Relaxed structures from a DFT study of an O vacancy holding one H in amorphous In-Zn oxide (In:Zn = 2:1)

They can include metastable forms and reference structures, such as a clean host or a free molecule. Learned potentials proposed many of the starting structures, and made any amorphous part.

A periodic cell (HIn48O95Zn24, charge -1), relaxed in r2SCAN:
168
Lattice="12.9793 0 0 0 12.9793 0 0 0 12.9793" pbc="T T T"
O 10.579 5.088 0.04
H 0.842 4.672 0.189
In 7.434 1.62 0.267
O 0.46 1.952 0.368
Zn 10.323 3.211 0.459
In 4.315 7.593 0.481
In 12.585 10.996 0.475
O 4.762 5.572 0.589
O 2.241 6.964 0.599
In 10.383 8.614 0.606
O 10.949 12.476 0.638
O 12.105 7.135 0.732
Zn 7.697 6.803 0.775
Zn 7.2 9.907 0.8
O 5.322 1.385 0.936
O 9.044 10.438 0.87
In 2.72 4.858 0.988
O 6.325 8.181 1.036
O 8.514 3.134 1.104
O 3.997 9.615 1.099
Zn 1.984 0.538 1.226
In 5.681 12.309 1.657
O 7.725 0.149 1.77
Zn 0.732 7.267 1.853
O 9.334 7.309 1.947
O 11.611 9.747 1.859
O 0.799 12.022 1.918
In 2.344 10.484 2.045
In 0.418 3.128 2.055
In 10.879 5.83 2.136
O 3.539 12.328 2.124
O 11.328 3.694 2.176
In 9.648 12.052 2.303
O 1.093 5.111 2.518
O 7.233 5.756 2.509
O 2.171 1.933 2.582
O 3.894 4.026 2.613
O 6.47 10.578 2.647
Zn 8.196 4.047 2.737
In 4.273 2.008 2.794
In 5.24 5.535 2.805
O 3.984 7.231 2.922
In 5.121 9.019 2.877
O 1.252 8.86 3.02
O 9.717 1.078 3.486
O 12.124 6.982 3.487
Zn 12.848 12.723 3.513
O 5.518 0.436 3.617
O 12.751 1.786 3.604
In 12.143 9.177 3.704
O 11.268 11.674 3.82
In 7.589 0.927 3.9
O 9.549 5.208 3.921
In 8.331 7.064 3.892
In 10.919 2.65 4.045
O 3.627 10.18 3.966
O 7.357 2.997 4.119
O 8.492 11.837 4.105
Zn 3.815 12.291 4.061
Zn 2.62 8.078 4.27
O 6.459 8.202 4.317
In 0.436 5.631 4.473
O 9.168 8.925 4.534
In 7.429 10.146 4.534
In 1.467 2.017 4.895
O 3.656 2.092 4.888
O 5.429 5.013 4.851
O 1.151 12.916 4.953
O 11.916 4.232 5.092
In 10.076 12.594 5.323
O 1.664 4.165 5.362
Zn 7.276 4.322 5.497
In 3.732 4.081 5.657
O 1.357 7.137 5.654
O 12.063 9.34 5.714
O 7.629 6.257 5.838
In 5.549 6.916 5.922
O 3.838 8.136 5.851
O 10.772 1.532 5.997
In 10.318 5.156 6.005
O 3.582 12.287 5.959
O 8.086 0.649 6.056
In 4.018 10.206 6.125
O 6.213 10.707 6.154
In 10.095 9.219 6.374
Zn 4.206 1.139 6.502
O 10.145 7.096 6.74
Zn 0.494 8.601 6.768
In 1.494 12.122 6.796
O 8.759 4.008 6.91
O 9.973 11.258 6.93
O 1.873 10.059 7.029
O 0.812 2.262 7.079
O 4.2 5.607 7.062
Zn 2.696 6.836 7.117
Zn 6.889 12.509 7.055
Zn 0.605 4.246 7.231
In 9.144 2 7.298
Zn 12.129 1.386 7.392
O 3.528 2.829 7.414
Zn 8.033 7.161 7.528
O 5.44 0.602 7.839
O 11.707 4.904 7.821
O 8.435 9.119 7.791
O 12.657 12.543 7.769
O 6.013 7.642 7.851
In 6.431 9.718 8.158
O 4.394 10.386 8.251
O 1.881 5.161 8.399
O 12.903 7.819 8.485
O 6.291 3.864 8.621
In 10.991 6.875 8.614
O 2.449 12.887 8.554
O 10.884 2.029 8.777
In 4.163 4.354 8.784
Zn 8.035 4.563 8.838
O 7.219 11.588 8.763
In 2.121 1.981 8.868
O 2.899 7.793 8.903
In 9.28 11.026 8.875
O 8.108 1.373 8.97
In 2.471 9.817 9.101
In 4.359 12.304 9.195
O 8.665 6.472 9.274
In 6.149 1.935 9.44
Zn 1.263 6.609 9.449
O 10.433 8.918 9.415
In 11.39 3.883 9.694
In 12.561 12.216 9.75
In 4.848 7.552 9.782
O 0.628 10.396 9.887
O 4.071 2.467 9.976
O 10.482 12.33 10.123
O 9.285 3.826 10.194
O 6.394 8.878 10.203
In 9.541 1.461 10.448
O 4.601 5.605 10.396
In 8.447 8.444 10.371
In 12.263 8.911 10.415
O 11.163 6.022 10.495
O 5.516 0.21 10.685
O 3.382 11.02 10.675
O 8.466 10.536 10.838
O 0.08 4.121 10.873
Zn 6.979 11.914 11.043
O 0.621 7.413 11.13
In 9.264 5.592 11.446
In 1.41 2.596 11.552
O 3.859 8.392 11.559
O 6.322 2.687 11.67
Zn 1.971 11.798 11.748
O 0.071 12.477 11.732
O 8.358 0.291 11.832
O 10.826 2.158 11.902
In 5.633 4.636 11.906
In 4.376 1.638 11.995
O 11.347 9.917 12.061
Zn 4.531 10.208 12.092
In 9.764 11.537 12.102
O 7.356 5.671 12.208
In 12.532 5.74 12.165
O 9.13 7.682 12.159
Zn 1.911 8.39 12.205
O 2.649 0.538 12.355
O 3.16 3.414 12.494
Zn 11.994 0.889 12.7
O 6.06 11.2 12.752
O 1.503 10.164 12.943

A periodic cell (HIn48O95Zn24, charge -1), relaxed in HSE06:
168
Lattice="12.9793 0 0 0 12.9793 0 0 0 12.9793" pbc="T T T"
O 10.578 5.09 0.037
H 0.816 4.68 0.189
In 7.424 1.623 0.268
O 0.459 1.956 0.355
Zn 10.307 3.217 0.466
In 4.34 7.572 0.461
In 12.582 10.984 0.509
O 4.789 5.56 0.556
O 2.28 6.921 0.557
In 10.384 8.622 0.634
O 10.946 12.454 0.644
Zn 7.702 6.806 0.785
O 12.107 7.12 0.751
Zn 7.198 9.923 0.809
O 5.317 1.377 0.929
O 9.047 10.447 0.885
In 2.756 4.837 0.956
O 6.328 8.186 1.03
O 8.494 3.134 1.099
O 3.986 9.575 1.09
Zn 2.008 0.516 1.235
In 5.682 12.321 1.645
O 7.718 0.162 1.773
Zn 0.778 7.178 1.815
O 11.615 9.735 1.898
O 0.813 11.994 1.943
In 0.435 3.124 2.039
O 9.343 7.3 1.957
In 2.352 10.454 2.038
In 10.868 5.815 2.131
O 3.557 12.278 2.122
O 11.345 3.702 2.181
In 9.632 12.092 2.311
O 3.935 4.004 2.55
O 1.136 5.093 2.512
O 7.22 5.762 2.516
O 2.186 1.919 2.577
O 6.44 10.585 2.646
Zn 8.173 4.038 2.74
In 4.271 2.006 2.807
In 5.236 5.525 2.807
O 3.999 7.214 2.903
In 5.12 9.004 2.858
O 1.279 8.793 2.981
O 9.67 1.159 3.498
O 12.118 6.908 3.497
Zn 12.854 12.733 3.527
O 5.514 0.448 3.606
O 12.778 1.822 3.603
In 12.212 9.038 3.669
O 11.214 11.793 3.794
In 7.575 0.952 3.908
O 9.527 5.212 3.929
In 8.309 7.062 3.893
O 3.623 10.139 3.963
Zn 3.869 12.248 4.046
In 10.947 2.652 4.054
O 7.276 3.009 4.105
O 8.462 11.861 4.108
Zn 2.643 8.051 4.267
O 6.441 8.207 4.309
In 0.452 5.598 4.467
O 9.113 8.926 4.53
In 7.405 10.16 4.517
In 1.465 2.026 4.92
O 3.643 2.101 4.906
O 5.384 5.033 4.853
O 1.077 12.961 5.029
O 11.904 4.243 5.103
In 10.044 12.616 5.327
O 1.676 4.159 5.36
Zn 7.267 4.33 5.487
O 1.35 7.126 5.637
In 3.73 4.074 5.694
O 12.057 9.321 5.651
O 7.607 6.261 5.835
In 5.538 6.922 5.922
O 3.831 8.129 5.866
O 3.565 12.261 5.928
O 10.774 1.525 6.011
In 10.31 5.176 5.999
O 8.089 0.671 6.065
In 4.012 10.193 6.129
O 6.201 10.704 6.142
In 10.092 9.237 6.32
Zn 4.17 1.114 6.524
O 10.148 7.116 6.724
Zn 0.475 8.601 6.753
In 1.498 12.122 6.815
O 8.769 4.007 6.896
O 10.009 11.257 6.924
O 1.863 10.067 7.04
O 0.807 2.291 7.114
O 4.218 5.597 7.088
Zn 2.686 6.805 7.128
Zn 6.892 12.512 7.052
Zn 0.586 4.26 7.248
In 9.156 2.011 7.306
Zn 12.134 1.378 7.408
O 3.534 2.838 7.437
Zn 8.032 7.193 7.515
O 5.444 0.596 7.84
O 11.673 4.931 7.824
O 6.008 7.668 7.832
O 8.448 9.142 7.752
O 12.703 12.563 7.836
In 6.444 9.727 8.144
O 4.4 10.391 8.247
O 1.854 5.216 8.369
O 12.868 7.843 8.48
O 2.512 12.932 8.503
O 6.32 3.843 8.639
In 10.963 6.902 8.607
O 7.251 11.58 8.741
O 10.879 2.044 8.788
In 4.223 4.342 8.792
Zn 8.059 4.567 8.837
In 2.13 1.99 8.885
O 2.9 7.812 8.911
In 9.292 10.999 8.864
O 8.124 1.407 8.985
In 2.467 9.822 9.095
In 4.37 12.298 9.195
O 8.668 6.496 9.259
In 6.155 1.919 9.445
Zn 1.236 6.646 9.441
O 10.418 8.933 9.441
In 11.371 3.91 9.673
In 4.851 7.563 9.761
In 12.542 12.181 9.786
O 0.619 10.376 9.889
O 4.097 2.478 9.98
O 10.475 12.309 10.127
O 9.303 3.858 10.206
O 6.411 8.865 10.172
O 4.662 5.615 10.376
In 8.447 8.452 10.394
In 12.246 8.909 10.432
In 9.555 1.448 10.452
O 11.162 6.067 10.491
O 5.516 0.208 10.676
O 3.371 11.014 10.658
O 8.468 10.542 10.841
O 0.032 4.127 10.873
O 0.606 7.428 11.137
Zn 6.989 11.927 11.061
In 9.289 5.618 11.445
In 1.37 2.617 11.536
O 3.881 8.383 11.555
O 6.309 2.693 11.686
O 0.068 12.457 11.748
O 8.361 0.295 11.841
Zn 1.971 11.789 11.762
O 10.795 2.121 11.933
In 5.693 4.654 11.884
In 4.358 1.654 11.994
O 11.352 9.911 12.089
Zn 4.519 10.206 12.096
In 9.763 11.525 12.112
O 7.394 5.688 12.203
In 12.516 5.747 12.162
O 9.146 7.702 12.169
Zn 1.929 8.382 12.202
O 2.687 0.498 12.38
O 3.111 3.396 12.478
Zn 11.995 0.873 12.712
O 6.05 11.201 12.757
O 1.495 10.153 12.957

A periodic cell (HIn48O95Zn24, charge +1), relaxed in r2SCAN:
168
Lattice="12.9793 0 0 0 12.9793 0 0 0 12.9793" pbc="T T T"
O 10.623 5.105 0.033
O 0.308 2.347 0.149
In 7.301 1.633 0.261
Zn 10.242 3.228 0.421
In 12.565 10.992 0.435
In 10.352 8.631 0.498
O 10.972 12.516 0.546
In 4.295 7.574 0.582
O 2.18 6.926 0.685
O 12.101 7.194 0.651
O 4.817 5.562 0.768
Zn 7.668 6.78 0.825
Zn 7.143 9.934 0.843
O 8.997 10.461 0.764
O 5.213 1.425 0.94
O 8.437 3.13 1.067
O 6.315 8.184 1.087
O 3.976 9.613 1.147
Zn 2.105 0.442 1.272
In 2.764 4.886 1.262
O 7.7 0.145 1.722
Zn 0.628 7.493 1.846
O 11.533 9.76 1.815
In 5.654 12.375 1.821
O 9.312 7.364 1.874
O 0.784 12.047 1.882
In 2.304 10.475 2.028
In 0.27 3.008 2.123
In 10.901 5.877 2.093
O 11.199 3.631 2.177
In 9.663 12.006 2.212
O 3.537 12.36 2.322
O 2.117 1.979 2.429
O 0.972 4.959 2.408
O 7.291 5.737 2.588
Zn 8.359 4.127 2.695
O 6.442 10.598 2.703
In 4.215 2.023 2.81
O 3.868 4.097 2.949
In 5.312 5.579 2.935
In 5.104 9.042 2.949
O 3.98 7.225 2.957
O 1.145 8.982 3.043
O 9.849 0.854 3.365
O 12.2 7.027 3.405
Zn 12.843 12.674 3.509
O 5.662 0.728 3.64
O 12.676 1.703 3.678
In 7.729 0.943 3.839
In 11.965 9.312 3.762
O 9.676 5.414 3.9
In 8.426 7.136 3.921
O 11.359 11.52 3.876
In 10.732 2.599 4.034
O 3.5 10.125 3.996
O 8.538 11.771 4.042
Zn 2.571 8.158 4.24
Zn 3.202 12.32 4.191
O 8.292 2.996 4.28
O 6.507 8.169 4.307
In 0.409 5.62 4.421
In 7.492 10.106 4.556
O 9.26 8.942 4.717
In 1.346 2.035 4.945
O 3.487 2.024 4.868
O 5.602 4.834 4.949
O 1.306 12.825 4.866
O 11.9 4.165 4.994
In 10.092 12.456 5.299
O 1.623 4.214 5.437
Zn 7.463 4.316 5.471
In 3.722 4.057 5.556
O 1.405 7.141 5.59
O 7.694 6.256 5.849
O 3.966 8.12 5.783
O 11.992 9.344 5.809
O 10.7 1.429 5.923
O 7.978 0.594 6.015
In 10.378 5.126 5.989
In 5.627 6.836 5.968
In 4.047 10.192 6.09
O 6.212 10.642 6.13
O 3.59 12.271 6.067
Zn 4.197 1.164 6.457
Zn 0.473 8.558 6.712
In 10.113 9.197 6.696
O 10.206 7.007 6.825
In 1.485 12.061 6.826
Zn 6.662 12.471 6.889
O 0.758 2.204 7.01
O 8.803 3.994 6.986
O 4.06 5.574 7.014
Zn 2.82 7.062 7.006
O 1.886 10.001 6.984
O 9.806 11.308 7.036
In 9.071 1.946 7.207
Zn 12.042 1.366 7.329
Zn 0.715 4.245 7.3
O 3.52 2.839 7.389
Zn 8.114 7.047 7.58
O 12.633 12.535 7.694
O 5.372 0.677 7.849
O 11.848 4.766 7.79
O 6.022 7.509 7.914
O 8.385 9.006 7.934
In 6.396 9.623 8.174
O 4.359 10.31 8.207
O 0.076 7.68 8.413
O 10.747 1.967 8.649
In 11.169 6.679 8.636
O 2.383 12.853 8.646
In 2.036 1.929 8.71
O 6.284 3.703 8.697
O 6.836 11.605 8.718
In 4.183 4.326 8.765
O 8.188 1.031 8.926
Zn 8.041 4.504 8.861
O 1.879 4.831 8.95
O 2.987 7.737 8.882
In 8.925 11.764 8.852
In 2.471 9.755 9.072
In 4.39 12.222 9.148
O 8.743 6.337 9.315
O 10.593 8.675 9.261
Zn 1.395 6.64 9.43
In 6.271 1.8 9.484
In 11.54 3.627 9.649
In 12.554 12.239 9.694
O 0.627 10.417 9.773
In 4.925 7.501 9.876
O 0.42 2.584 9.981
O 3.398 2.668 10.162
O 9.253 3.714 10.214
In 8.584 8.571 10.18
O 6.447 8.855 10.232
O 10.503 12.491 10.154
O 4.632 5.537 10.425
O 11.389 5.61 10.444
In 12.292 8.948 10.361
In 9.53 1.557 10.487
O 3.409 10.932 10.643
O 5.384 0.284 10.678
O 8.446 10.708 10.667
In 1.733 3.89 11.094
O 0.646 7.492 11.087
Zn 6.858 11.952 11.208
In 9.317 5.586 11.386
O 6.146 2.677 11.625
O 3.876 8.32 11.63
Zn 1.994 11.745 11.689
O 0.119 12.439 11.673
O 8.283 0.377 11.799
O 10.943 2.267 11.844
O 9.299 7.695 11.918
In 4.166 1.698 12.011
In 5.642 4.663 12.023
O 11.328 9.968 11.97
In 9.757 11.573 12.029
Zn 4.503 10.179 12.134
In 12.663 5.784 12.184
Zn 1.928 8.362 12.234
O 7.42 5.639 12.274
O 2.747 0.321 12.497
Zn 12.097 0.876 12.502
H 12.754 2.971 12.608
O 3.204 3.628 12.634
O 5.985 11.234 12.823
O 1.483 10.134 12.943

A periodic cell (HIn48O95Zn24, charge +1), relaxed in HSE06:
168
Lattice="12.9793 0 0 0 12.9793 0 0 0 12.9793" pbc="T T T"
H 1.282 2.304 0.031
O 10.628 5.126 0.033
In 7.276 1.65 0.266
O 0.465 1.941 0.442
Zn 10.278 3.242 0.394
In 12.552 11.034 0.44
In 4.289 7.539 0.545
In 10.358 8.648 0.506
O 10.959 12.537 0.522
O 4.755 5.499 0.619
O 12.09 7.196 0.64
O 2.17 6.915 0.671
Zn 7.691 6.823 0.833
Zn 7.131 9.954 0.831
O 8.995 10.482 0.767
O 5.197 1.442 0.95
O 8.452 3.127 1.022
O 6.294 8.184 1.048
O 3.945 9.573 1.127
In 2.724 4.881 1.215
Zn 2.042 0.458 1.346
O 7.674 0.163 1.716
Zn 0.616 7.487 1.835
O 11.555 9.758 1.802
In 5.629 12.388 1.809
O 9.32 7.38 1.885
O 0.77 12.003 1.924
In 2.298 10.466 2.003
In 10.896 5.885 2.096
In 0.265 3 2.187
O 11.205 3.629 2.179
In 9.635 12.058 2.187
O 3.529 12.315 2.313
O 0.973 4.928 2.427
O 7.257 5.734 2.562
O 2.116 1.915 2.671
Zn 8.34 4.119 2.651
O 6.409 10.599 2.679
In 4.222 2.029 2.846
O 3.89 4.076 2.812
In 5.286 5.553 2.882
O 3.994 7.205 2.898
In 5.091 9.028 2.906
O 1.151 8.98 3.028
O 9.816 0.879 3.368
O 12.212 7.012 3.387
Zn 12.841 12.685 3.541
O 5.652 0.71 3.625
O 12.659 1.714 3.737
In 12.01 9.339 3.732
In 7.706 0.95 3.839
O 9.643 5.425 3.887
In 8.392 7.133 3.91
O 11.343 11.534 3.877
In 10.739 2.597 4.04
O 3.509 10.098 3.993
O 8.523 11.775 4.018
O 8.208 3.008 4.24
Zn 2.578 8.163 4.231
Zn 3.196 12.277 4.181
O 6.484 8.174 4.272
In 0.405 5.617 4.421
In 7.455 10.12 4.518
O 9.18 8.936 4.722
In 1.421 2.024 4.91
O 3.574 2.102 4.935
O 5.53 4.888 4.927
O 1.325 12.824 4.882
O 11.86 4.201 4.994
In 10.063 12.458 5.282
O 1.628 4.223 5.435
Zn 7.42 4.33 5.436
O 1.409 7.144 5.573
In 3.713 4.083 5.662
O 7.671 6.258 5.843
O 3.963 8.123 5.777
O 11.96 9.303 5.763
O 10.681 1.421 5.917
In 5.622 6.86 5.947
O 7.98 0.599 6.005
In 10.333 5.14 5.98
In 4.055 10.191 6.09
O 6.212 10.636 6.119
O 3.608 12.266 6.055
Zn 4.199 1.162 6.492
In 10.077 9.198 6.637
Zn 0.466 8.578 6.688
O 10.181 7.009 6.831
In 1.513 12.09 6.835
Zn 6.667 12.47 6.884
O 0.789 2.2 6.987
O 8.773 3.98 6.962
Zn 2.824 7.068 7.001
O 1.887 10.029 6.978
O 9.817 11.307 7.024
O 4.081 5.591 7.078
In 9.073 1.942 7.203
Zn 12.054 1.38 7.305
Zn 0.677 4.23 7.284
O 3.536 2.849 7.466
Zn 8.102 7.068 7.583
O 12.67 12.562 7.703
O 11.817 4.766 7.789
O 5.385 0.667 7.864
O 6.015 7.552 7.88
O 8.407 9.028 7.947
In 6.412 9.638 8.163
O 4.365 10.328 8.207
O 0.074 7.679 8.373
O 10.741 1.97 8.633
In 11.192 6.694 8.612
O 2.425 12.905 8.623
In 2.029 1.96 8.729
O 6.865 11.606 8.699
O 6.268 3.705 8.787
In 4.172 4.341 8.823
In 8.935 11.739 8.844
O 8.185 1.052 8.924
Zn 8.048 4.496 8.857
O 1.86 4.864 8.941
O 2.98 7.774 8.876
In 2.46 9.782 9.057
In 4.389 12.229 9.154
O 8.697 6.339 9.322
O 10.596 8.636 9.308
Zn 1.384 6.68 9.427
In 6.272 1.787 9.487
In 11.502 3.63 9.645
O 0.594 10.397 9.725
In 12.521 12.203 9.672
In 4.91 7.541 9.846
O 0.391 2.603 9.949
O 10.486 12.484 10.136
O 3.335 2.756 10.234
O 9.258 3.72 10.216
In 8.585 8.578 10.184
O 6.457 8.849 10.204
O 4.667 5.583 10.431
O 11.38 5.621 10.421
In 12.275 8.959 10.391
In 9.527 1.557 10.476
O 3.381 10.948 10.629
O 5.364 0.309 10.674
O 8.448 10.72 10.672
In 1.614 3.968 11.037
O 0.626 7.516 11.085
Zn 6.857 11.983 11.227
In 9.363 5.624 11.362
O 3.87 8.324 11.617
O 0.113 12.449 11.622
O 6.075 2.704 11.659
Zn 1.99 11.78 11.708
O 8.265 0.412 11.794
O 10.948 2.283 11.803
In 5.795 4.724 11.934
O 9.312 7.727 11.923
In 4.108 1.738 12.047
O 11.329 9.997 11.981
In 9.757 11.579 12.027
Zn 4.47 10.185 12.14
In 12.632 5.784 12.18
Zn 1.919 8.374 12.234
O 7.512 5.669 12.288
Zn 12.127 0.937 12.413
O 2.771 0.303 12.57
O 2.693 3.353 12.794
O 5.962 11.243 12.817
O 1.459 10.154 12.935

A periodic cell (HIn48O95Zn24, charge +1), relaxed in r2SCAN:
168
Lattice="12.9793 0 0 0 12.9793 0 0 0 12.9793" pbc="T T T"
O 10.572 5.139 0.051
In 7.338 1.626 0.3
O 0.556 2.036 0.285
Zn 10.311 3.244 0.404
In 10.338 8.656 0.537
In 12.545 11.045 0.462
In 4.298 7.583 0.563
O 10.946 12.58 0.582
O 4.824 5.564 0.709
O 2.178 6.938 0.658
O 12.065 7.215 0.695
O 9.005 10.481 0.798
Zn 7.663 6.782 0.885
Zn 7.163 9.926 0.858
O 5.252 1.45 0.979
O 8.502 3.131 1.052
O 6.313 8.186 1.085
O 3.958 9.61 1.138
Zn 2.012 0.556 1.226
In 2.785 4.909 1.21
In 5.591 12.323 1.743
O 7.647 0.144 1.77
Zn 0.621 7.547 1.814
O 11.554 9.765 1.834
O 9.301 7.371 1.914
O 0.763 12.073 1.871
In 2.289 10.51 2.03
In 0.34 2.99 2.073
In 10.863 5.857 2.102
O 11.277 3.644 2.169
In 9.613 12.105 2.235
O 3.489 12.308 2.226
O 0.985 4.968 2.365
O 2.186 1.93 2.624
O 7.245 5.755 2.596
Zn 8.216 4.042 2.7
O 6.454 10.582 2.694
O 3.885 4.092 2.842
In 4.31 2.055 2.861
O 3.964 7.243 2.933
In 5.102 9.046 2.935
In 5.272 5.585 2.952
O 1.142 8.986 3.046
O 9.675 1.024 3.441
O 12.123 7.019 3.429
Zn 12.853 12.633 3.516
O 5.478 0.466 3.673
O 12.712 1.683 3.651
In 11.93 9.311 3.771
In 7.546 0.915 3.893
O 9.569 5.245 3.858
In 8.382 7.104 3.928
O 11.272 11.601 3.853
In 10.869 2.586 4.009
O 3.544 10.139 4.008
O 7.354 3.008 4.081
O 8.494 11.806 4.056
Zn 3.481 12.319 4.143
Zn 2.587 8.184 4.232
In 0.441 5.669 4.341
O 6.488 8.171 4.33
In 7.488 10.106 4.553
O 9.245 8.915 4.723
In 1.524 1.899 4.789
O 1.358 12.744 4.806
O 3.653 2.155 4.943
O 5.382 5.032 5.023
O 11.849 4.231 5.059
O 1.53 4.121 5.285
In 10.023 12.516 5.313
Zn 7.22 4.274 5.503
O 1.429 7.136 5.539
In 3.581 4.162 5.701
O 7.69 6.208 5.848
O 3.924 8.152 5.828
O 12.001 9.349 5.807
O 10.702 1.476 5.937
In 10.178 5.149 5.94
O 7.969 0.61 6.045
In 5.597 6.917 5.989
In 4.034 10.226 6.121
O 6.21 10.641 6.136
O 3.61 12.319 6.068
Zn 4.217 1.223 6.51
Zn 0.046 3.841 6.668
Zn 0.491 8.556 6.696
In 10.122 9.21 6.707
O 10.208 7.009 6.808
In 1.502 12.102 6.798
O 0.777 2.038 6.919
O 8.698 3.931 6.889
Zn 6.65 12.471 6.918
O 1.883 10.021 6.997
O 9.795 11.322 7.027
Zn 2.767 7.115 7.053
O 3.937 5.598 7.22
Zn 12.04 1.222 7.344
In 9.072 1.935 7.271
O 3.44 2.914 7.447
Zn 8.104 7.056 7.574
O 12.614 12.412 7.689
O 11.699 4.657 7.785
O 5.359 0.66 7.877
O 6.034 7.537 7.916
O 8.395 9.003 7.938
In 6.404 9.656 8.184
O 4.362 10.362 8.24
O 0.181 7.486 8.309
O 6.343 3.669 8.637
In 11.231 6.643 8.585
O 10.776 1.912 8.665
O 6.893 11.611 8.71
O 2.333 12.888 8.661
In 2.08 1.998 8.768
Zn 8.059 4.496 8.842
In 4.295 4.272 8.87
O 2.988 7.775 8.93
In 8.957 11.787 8.865
O 8.17 1.048 8.976
In 2.457 9.788 9.085
O 10.66 8.657 9.183
In 4.329 12.276 9.212
O 8.752 6.324 9.289
In 6.19 1.797 9.525
Zn 1.417 6.673 9.538
In 11.518 3.593 9.681
In 12.571 12.192 9.704
O 0.58 10.339 9.782
In 4.938 7.534 9.878
O 3.836 2.405 10.02
O 0.468 2.6 9.968
O 2.231 4.965 9.961
In 8.617 8.583 10.15
O 9.269 3.716 10.197
O 6.479 8.867 10.231
O 10.518 12.488 10.168
O 11.428 5.602 10.421
In 9.525 1.55 10.521
O 4.833 5.559 10.457
In 12.217 8.941 10.466
H 2.914 5.251 10.6
O 5.463 0.204 10.732
O 8.482 10.701 10.677
O 3.367 10.948 10.667
O 0.574 7.501 11.153
Zn 6.891 11.899 11.197
In 9.361 5.62 11.348
O 3.863 8.329 11.618
O 6.229 2.685 11.671
In 1.184 3.49 11.743
Zn 1.979 11.77 11.746
O 0.108 12.453 11.676
O 11.002 2.316 11.793
O 9.463 7.733 11.836
O 8.324 0.363 11.851
In 4.22 1.704 12.03
O 11.306 10.016 12.019
In 5.803 4.676 12.055
Zn 4.471 10.2 12.15
In 9.757 11.604 12.06
Zn 1.913 8.391 12.235
O 7.516 5.716 12.295
In 12.594 5.777 12.256
O 2.83 0.303 12.51
Zn 12.13 0.943 12.552
O 3.091 3.532 12.63
O 5.997 11.199 12.824
O 1.452 10.144 12.956
